Relaxed structures from a DFT study of the reaction SiHCl3(g) → SiHCl2* + Cl* (dissociative adsorption; the two halves go to the two atoms of one dimer) at whichever two nearby dimer atoms give the lowest path (bare Si and bare Si) on clean Si(001)-2×1, strained by +3.0% in its plane

They can include metastable forms and reference structures, such as a clean host or a free molecule. Learned potentials proposed many of the starting structures, and made any amorphous part.

A slab (Cl3H33Si113), relaxed in r2SCAN+rVV10 with the first 64 atoms held:
149
Lattice="15.836 0 0 0 15.836 0 0 0 27.5" pbc="T T F"
H 1.98 0.826 6
H 5.939 0.826 6
H 9.898 0.826 6
H 13.857 0.826 6
H 1.98 3.134 6
H 5.939 3.134 6
H 9.898 3.134 6
H 13.857 3.134 6
H 1.98 4.785 6
H 5.939 4.785 6
H 9.898 4.785 6
H 13.857 4.785 6
H 1.98 7.093 6
H 5.939 7.093 6
H 9.898 7.093 6
H 13.857 7.093 6
H 1.98 8.743 6
H 5.939 8.743 6
H 9.898 8.743 6
H 13.857 8.743 6
H 1.98 11.052 6
H 5.939 11.052 6
H 9.898 11.052 6
H 13.857 11.052 6
H 1.98 12.703 6
H 5.939 12.703 6
H 9.898 12.703 6
H 13.857 12.703 6
H 1.98 15.011 6
H 5.939 15.011 6
H 9.898 15.011 6
H 13.857 15.011 6
Si 1.98 1.98 6.942
Si 5.939 1.98 6.942
Si 9.898 1.98 6.942
Si 13.857 1.98 6.942
Si 1.98 5.939 6.942
Si 5.939 5.939 6.942
Si 9.898 5.939 6.942
Si 13.857 5.939 6.942
Si 1.98 9.898 6.942
Si 5.939 9.898 6.942
Si 9.898 9.898 6.942
Si 13.857 9.898 6.942
Si 1.98 13.857 6.942
Si 5.939 13.857 6.942
Si 9.898 13.857 6.942
Si 13.857 13.857 6.942
Si 0 1.98 8.273
Si 3.959 1.98 8.273
Si 7.918 1.98 8.273
Si 11.877 1.98 8.273
Si 0 5.939 8.273
Si 3.959 5.939 8.273
Si 7.918 5.939 8.273
Si 11.877 5.939 8.273
Si 0 9.898 8.273
Si 3.959 9.898 8.273
Si 7.918 9.898 8.273
Si 11.877 9.898 8.273
Si 0 13.857 8.273
Si 3.959 13.857 8.273
Si 7.918 13.857 8.273
Si 11.877 13.857 8.273
Si 7.898 -0.001 9.606
Si 11.927 0.002 9.591
Si 15.819 0.003 9.603
Si 3.976 3.956 9.601
Si 7.872 3.959 9.595
Si 11.898 3.96 9.607
Si 15.791 3.96 9.601
Si 3.991 7.921 9.607
Si 7.886 7.92 9.598
Si 11.924 7.917 9.588
Si 15.806 7.916 9.593
Si 3.992 11.879 9.596
Si 7.871 11.877 9.597
Si 11.898 11.876 9.605
Si 15.807 11.876 9.606
Si 4.007 15.834 9.603
Si 2 0.001 10.839
Si 9.926 -0.001 10.824
Si 1.961 3.96 10.838
Si 9.874 3.965 10.833
Si 1.972 7.92 10.837
Si 9.915 7.918 10.807
Si 1.989 11.874 10.838
Si 9.875 11.871 10.834
Si 13.87 0.007 11.02
Si 5.923 3.954 11.018
Si 13.843 3.96 11.036
Si 5.943 7.926 11.032
Si 13.864 7.91 11.016
Si 5.93 11.882 11.027
Si 13.85 11.876 11.026
Si 5.955 15.828 11.043
Si 1.977 1.981 12.127
Si 9.898 1.978 12.113
Si 1.94 5.94 12.114
Si 9.874 5.951 12.097
Si 1.98 9.896 12.127
Si 9.873 9.886 12.097
Si 2.019 13.856 12.114
Si 9.895 13.858 12.115
Si 5.945 1.984 12.412
Si 13.845 1.976 12.419
Si 5.963 5.932 12.391
Si 13.881 5.942 12.417
Si 5.948 9.909 12.414
Si 13.864 9.888 12.395
Si 5.928 13.848 12.434
Si 13.831 13.865 12.397
Si 3.851 1.886 13.626
Si 11.744 1.877 13.634
Si 0.105 2.082 13.63
Si 8.042 2.075 13.625
Si 0.141 5.943 13.645
Si 3.861 5.94 13.578
Si 8.057 5.887 13.611
Si 11.76 5.978 13.574
Si 0.11 9.791 13.63
Si 8.055 9.948 13.612
Si 11.756 9.855 13.575
Si 3.854 9.997 13.629
Si 8.037 13.757 13.627
Si 0.099 13.859 13.579
Si 3.821 13.851 13.644
Si 11.742 13.961 13.634
Si 1.055 0.043 14.302
Si 2.896 3.924 14.303
Si 10.841 3.945 14.338
Si 2.903 7.959 14.305
Si 1.054 11.835 14.297
Si 10.842 11.892 14.336
Si 8.919 15.832 14.339
Si 8.62 7.918 14.742
Si 11.048 7.915 14.754
Si 0.683 3.99 14.917
Si 8.621 3.98 14.942
Si 0.687 7.889 14.928
Si 3.266 11.902 14.917
Si 8.624 11.854 14.947
Si 3.268 15.809 14.899
Si 11.146 0.002 14.991
Cl 7.916 7.917 16.697
Si 11.944 7.922 16.9
H 13.426 7.916 16.899
Cl 11.323 6.248 17.909
Cl 11.34 9.617 17.887

A slab (Cl3H33Si113), relaxed in r2SCAN+rVV10 with the first 64 atoms held:
149
Lattice="15.836 0 0 0 15.836 0 0 0 27.5" pbc="T T F"
H 1.98 0.826 6
H 5.939 0.826 6
H 9.898 0.826 6
H 13.857 0.826 6
H 1.98 3.134 6
H 5.939 3.134 6
H 9.898 3.134 6
H 13.857 3.134 6
H 1.98 4.785 6
H 5.939 4.785 6
H 9.898 4.785 6
H 13.857 4.785 6
H 1.98 7.093 6
H 5.939 7.093 6
H 9.898 7.093 6
H 13.857 7.093 6
H 1.98 8.743 6
H 5.939 8.743 6
H 9.898 8.743 6
H 13.857 8.743 6
H 1.98 11.052 6
H 5.939 11.052 6
H 9.898 11.052 6
H 13.857 11.052 6
H 1.98 12.703 6
H 5.939 12.703 6
H 9.898 12.703 6
H 13.857 12.703 6
H 1.98 15.011 6
H 5.939 15.011 6
H 9.898 15.011 6
H 13.857 15.011 6
Si 1.98 1.98 6.942
Si 5.939 1.98 6.942
Si 9.898 1.98 6.942
Si 13.857 1.98 6.942
Si 1.98 5.939 6.942
Si 5.939 5.939 6.942
Si 9.898 5.939 6.942
Si 13.857 5.939 6.942
Si 1.98 9.898 6.942
Si 5.939 9.898 6.942
Si 9.898 9.898 6.942
Si 13.857 9.898 6.942
Si 1.98 13.857 6.942
Si 5.939 13.857 6.942
Si 9.898 13.857 6.942
Si 13.857 13.857 6.942
Si 0 1.98 8.273
Si 3.959 1.98 8.273
Si 7.918 1.98 8.273
Si 11.877 1.98 8.273
Si 0 5.939 8.273
Si 3.959 5.939 8.273
Si 7.918 5.939 8.273
Si 11.877 5.939 8.273
Si 0 9.898 8.273
Si 3.959 9.898 8.273
Si 7.918 9.898 8.273
Si 11.877 9.898 8.273
Si 0 13.857 8.273
Si 3.959 13.857 8.273
Si 7.918 13.857 8.273
Si 11.877 13.857 8.273
Si 4.018 0 9.597
Si 7.905 0.001 9.604
Si 11.937 0 9.599
Si 15.822 0 9.604
Si 3.973 3.958 9.602
Si 7.859 3.961 9.602
Si 11.89 3.959 9.604
Si 15.78 3.957 9.594
Si 4.017 7.918 9.595
Si 7.893 7.918 9.596
Si 11.935 7.918 9.594
Si 15.827 7.918 9.601
Si 3.974 11.877 9.602
Si 7.862 11.875 9.604
Si 11.891 11.877 9.605
Si 15.78 11.879 9.594
Si 2.014 0 10.823
Si 9.932 0.003 10.825
Si 1.947 3.958 10.823
Si 9.867 3.965 10.832
Si 2.015 7.918 10.824
Si 9.921 7.918 10.806
Si 1.947 11.878 10.822
Si 9.869 11.869 10.837
Si 5.963 0.002 11.035
Si 13.882 0.001 11.04
Si 5.909 3.961 11.037
Si 13.836 3.952 11.026
Si 5.956 7.917 11.033
Si 13.884 7.918 11.026
Si 5.911 11.875 11.038
Si 13.835 11.882 11.028
Si 1.978 1.98 12.108
Si 9.896 1.981 12.118
Si 1.98 5.937 12.107
Si 9.867 5.951 12.094
Si 1.981 9.9 12.107
Si 9.874 9.882 12.103
Si 1.978 13.856 12.107
Si 9.898 13.859 12.114
Si 5.933 1.98 12.422
Si 13.857 1.982 12.428
Si 5.934 5.941 12.422
Si 13.877 5.933 12.401
Si 5.934 9.894 12.422
Si 13.878 9.901 12.406
Si 5.931 13.858 12.421
Si 13.859 13.856 12.427
Si 3.826 1.882 13.627
Si 11.748 1.885 13.637
Si 0.13 2.082 13.629
Si 8.037 2.082 13.63
Si 0.133 5.838 13.624
Si 8.048 5.885 13.611
Si 3.828 6.042 13.627
Si 11.758 5.97 13.564
Si 3.828 9.794 13.628
Si 8.047 9.936 13.613
Si 11.764 9.86 13.581
Si 0.137 9.998 13.625
Si 0.132 13.754 13.628
Si 8.038 13.769 13.622
Si 3.825 13.955 13.626
Si 11.75 13.963 13.63
Si 1.008 0 14.337
Si 8.922 0.009 14.341
Si 10.831 3.947 14.344
Si 2.948 3.963 14.336
Si 1.01 7.917 14.334
Si 2.949 11.874 14.337
Si 10.843 11.897 14.329
Si 8.63 7.909 14.741
Si 11.051 7.911 14.739
Si 8.627 11.854 14.921
Si 3.232 0 14.985
Si 11.148 0.004 14.984
Si 0.723 3.962 14.991
Si 8.608 3.984 14.962
Si 3.233 7.918 14.997
Si 0.722 11.874 14.993
Cl 7.997 7.909 16.724
Cl 14 8.118 16.677
Si 11.966 7.798 16.875
Cl 11.67 5.917 17.644
H 11.477 8.775 17.87

A slab (Cl3H33Si113), relaxed in r2SCAN+rVV10 with the first 64 atoms held:
149
Lattice="15.836 0 0 0 15.836 0 0 0 27.5" pbc="T T F"
H 1.98 0.826 6
H 5.939 0.826 6
H 9.898 0.826 6
H 13.857 0.826 6
H 1.98 3.134 6
H 5.939 3.134 6
H 9.898 3.134 6
H 13.857 3.134 6
H 1.98 4.785 6
H 5.939 4.785 6
H 9.898 4.785 6
H 13.857 4.785 6
H 1.98 7.093 6
H 5.939 7.093 6
H 9.898 7.093 6
H 13.857 7.093 6
H 1.98 8.743 6
H 5.939 8.743 6
H 9.898 8.743 6
H 13.857 8.743 6
H 1.98 11.052 6
H 5.939 11.052 6
H 9.898 11.052 6
H 13.857 11.052 6
H 1.98 12.703 6
H 5.939 12.703 6
H 9.898 12.703 6
H 13.857 12.703 6
H 1.98 15.011 6
H 5.939 15.011 6
H 9.898 15.011 6
H 13.857 15.011 6
Si 1.98 1.98 6.942
Si 5.939 1.98 6.942
Si 9.898 1.98 6.942
Si 13.857 1.98 6.942
Si 1.98 5.939 6.942
Si 5.939 5.939 6.942
Si 9.898 5.939 6.942
Si 13.857 5.939 6.942
Si 1.98 9.898 6.942
Si 5.939 9.898 6.942
Si 9.898 9.898 6.942
Si 13.857 9.898 6.942
Si 1.98 13.857 6.942
Si 5.939 13.857 6.942
Si 9.898 13.857 6.942
Si 13.857 13.857 6.942
Si 0 1.98 8.273
Si 3.959 1.98 8.273
Si 7.918 1.98 8.273
Si 11.877 1.98 8.273
Si 0 5.939 8.273
Si 3.959 5.939 8.273
Si 7.918 5.939 8.273
Si 11.877 5.939 8.273
Si 0 9.898 8.273
Si 3.959 9.898 8.273
Si 7.918 9.898 8.273
Si 11.877 9.898 8.273
Si 0 13.857 8.273
Si 3.959 13.857 8.273
Si 7.918 13.857 8.273
Si 11.877 13.857 8.273
Si 4.019 0 9.597
Si 7.905 0 9.605
Si 11.938 0 9.6
Si 15.824 0 9.604
Si 3.973 3.959 9.604
Si 7.861 3.961 9.603
Si 11.891 3.959 9.604
Si 15.781 3.957 9.593
Si 4.014 7.918 9.596
Si 7.89 7.918 9.594
Si 11.936 7.918 9.594
Si 15.827 7.918 9.601
Si 3.972 11.877 9.604
Si 7.86 11.875 9.602
Si 11.891 11.877 9.604
Si 15.781 11.879 9.593
Si 2.015 0 10.824
Si 9.931 0 10.826
Si 1.946 3.959 10.823
Si 9.868 3.966 10.832
Si 2.013 7.918 10.828
Si 9.917 7.918 10.799
Si 1.945 11.876 10.824
Si 9.867 11.87 10.831
Si 5.964 0 11.037
Si 13.884 0 11.039
Si 5.911 3.962 11.04
Si 13.837 3.953 11.026
Si 5.955 7.919 11.034
Si 13.886 7.918 11.027
Si 5.911 11.874 11.04
Si 13.838 11.884 11.025
Si 1.979 1.98 12.108
Si 9.898 1.98 12.116
Si 1.977 5.936 12.111
Si 9.872 5.955 12.092
Si 1.975 9.898 12.114
Si 9.87 9.881 12.089
Si 1.978 13.856 12.107
Si 9.898 13.855 12.115
Si 5.931 1.98 12.424
Si 13.862 1.981 12.425
Si 5.936 5.944 12.426
Si 13.877 5.932 12.403
Si 5.935 9.893 12.426
Si 13.877 9.905 12.402
Si 5.932 13.857 12.424
Si 13.862 13.855 12.426
Si 3.826 1.881 13.631
Si 11.753 1.881 13.63
Si 0.131 2.08 13.631
Si 8.038 2.072 13.627
Si 0.13 5.836 13.632
Si 8.056 5.902 13.612
Si 3.827 6.039 13.628
Si 11.759 5.977 13.563
Si 3.828 9.799 13.631
Si 8.055 9.938 13.611
Si 11.757 9.861 13.558
Si 0.128 10.001 13.637
Si 0.132 13.755 13.63
Si 8.039 13.763 13.627
Si 3.825 13.955 13.63
Si 11.752 13.954 13.63
Si 1.008 0 14.341
Si 8.924 0 14.343
Si 10.848 3.945 14.333
Si 2.947 3.96 14.342
Si 0.994 7.918 14.349
Si 2.946 11.877 14.343
Si 10.845 11.89 14.333
Si 8.65 7.921 14.754
Si 11.08 7.921 14.75
Si 8.629 3.986 14.924
Si 8.626 11.851 14.93
Si 3.234 0 14.992
Si 11.149 0 14.972
Si 0.719 3.959 14.997
Si 3.221 7.918 14.984
Si 0.718 11.879 14.999
Cl 7.979 7.921 16.723
Cl 13.575 6.379 16.783
Si 12.221 7.938 16.801
Cl 13.297 9.692 16.935
H 11.427 7.813 18.04

A slab (Cl3H33Si113), relaxed in r2SCAN+rVV10 with the first 64 atoms held:
149
Lattice="15.836 0 0 0 15.836 0 0 0 27.5" pbc="T T F"
H 1.98 0.826 6
H 5.939 0.826 6
H 9.898 0.826 6
H 13.857 0.826 6
H 1.98 3.134 6
H 5.939 3.134 6
H 9.898 3.134 6
H 13.857 3.134 6
H 1.98 4.785 6
H 5.939 4.785 6
H 9.898 4.785 6
H 13.857 4.785 6
H 1.98 7.093 6
H 5.939 7.093 6
H 9.898 7.093 6
H 13.857 7.093 6
H 1.98 8.743 6
H 5.939 8.743 6
H 9.898 8.743 6
H 13.857 8.743 6
H 1.98 11.052 6
H 5.939 11.052 6
H 9.898 11.052 6
H 13.857 11.052 6
H 1.98 12.703 6
H 5.939 12.703 6
H 9.898 12.703 6
H 13.857 12.703 6
H 1.98 15.011 6
H 5.939 15.011 6
H 9.898 15.011 6
H 13.857 15.011 6
Si 1.98 1.98 6.942
Si 5.939 1.98 6.942
Si 9.898 1.98 6.942
Si 13.857 1.98 6.942
Si 1.98 5.939 6.942
Si 5.939 5.939 6.942
Si 9.898 5.939 6.942
Si 13.857 5.939 6.942
Si 1.98 9.898 6.942
Si 5.939 9.898 6.942
Si 9.898 9.898 6.942
Si 13.857 9.898 6.942
Si 1.98 13.857 6.942
Si 5.939 13.857 6.942
Si 9.898 13.857 6.942
Si 13.857 13.857 6.942
Si 0 1.98 8.273
Si 3.959 1.98 8.273
Si 7.918 1.98 8.273
Si 11.877 1.98 8.273
Si 0 5.939 8.273
Si 3.959 5.939 8.273
Si 7.918 5.939 8.273
Si 11.877 5.939 8.273
Si 0 9.898 8.273
Si 3.959 9.898 8.273
Si 7.918 9.898 8.273
Si 11.877 9.898 8.273
Si 0 13.857 8.273
Si 3.959 13.857 8.273
Si 7.918 13.857 8.273
Si 11.877 13.857 8.273
Si 4.019 0 9.596
Si 7.905 0 9.604
Si 11.937 0 9.599
Si 15.823 0 9.605
Si 3.973 3.958 9.602
Si 7.861 3.961 9.603
Si 11.89 3.959 9.604
Si 15.78 3.957 9.594
Si 4.016 7.918 9.595
Si 7.894 7.918 9.597
Si 11.935 7.918 9.594
Si 15.826 7.918 9.601
Si 3.973 11.878 9.602
Si 7.861 11.875 9.603
Si 11.89 11.877 9.604
Si 15.78 11.879 9.594
Si 2.015 0 10.823
Si 9.932 0 10.826
Si 1.946 3.957 10.822
Si 9.868 3.965 10.834
Si 2.014 7.918 10.825
Si 9.921 7.918 10.807
Si 1.946 11.879 10.822
Si 9.868 11.87 10.834
Si 5.963 0 11.035
Si 13.882 0 11.04
Si 5.911 3.96 11.037
Si 13.835 3.951 11.026
Si 5.956 7.918 11.033
Si 13.884 7.918 11.027
Si 5.91 11.876 11.037
Si 13.835 11.885 11.026
Si 1.978 1.979 12.109
Si 9.896 1.979 12.117
Si 1.979 5.936 12.107
Si 9.871 5.951 12.098
Si 1.979 9.899 12.108
Si 9.871 9.885 12.098
Si 1.978 13.856 12.107
Si 9.897 13.857 12.116
Si 5.932 1.979 12.422
Si 13.857 1.981 12.427
Si 5.937 5.941 12.422
Si 13.874 5.931 12.402
Si 5.937 9.895 12.421
Si 13.875 9.905 12.402
Si 5.932 13.858 12.422
Si 13.857 13.856 12.428
Si 3.827 1.879 13.63
Si 11.748 1.881 13.636
Si 0.129 2.079 13.629
Si 8.037 2.075 13.627
Si 0.132 5.833 13.626
Si 8.051 5.894 13.612
Si 3.829 6.036 13.624
Si 11.759 5.974 13.574
Si 3.83 9.801 13.625
Si 8.051 9.941 13.612
Si 11.759 9.862 13.575
Si 0.132 10.004 13.627
Si 0.13 13.756 13.629
Si 8.038 13.762 13.626
Si 3.826 13.957 13.629
Si 11.748 13.956 13.635
Si 1.009 -0.001 14.339
Si 8.921 0.001 14.343
Si 10.837 3.944 14.342
Si 2.948 3.958 14.338
Si 1.001 7.918 14.332
Si 2.947 11.879 14.339
Si 10.838 11.893 14.343
Si 8.627 7.917 14.747
Si 11.056 7.918 14.75
Si 8.616 3.983 14.941
Si 8.617 11.853 14.938
Si 3.235 0 14.994
Si 11.147 0.001 14.984
Si 0.722 3.956 14.994
Si 3.222 7.918 14.972
Si 0.72 11.88 14.995
Cl 7.936 7.917 16.705
Si 11.958 7.917 16.894
H 13.44 7.918 16.89
Cl 11.356 6.229 17.892
Cl 11.352 9.599 17.9
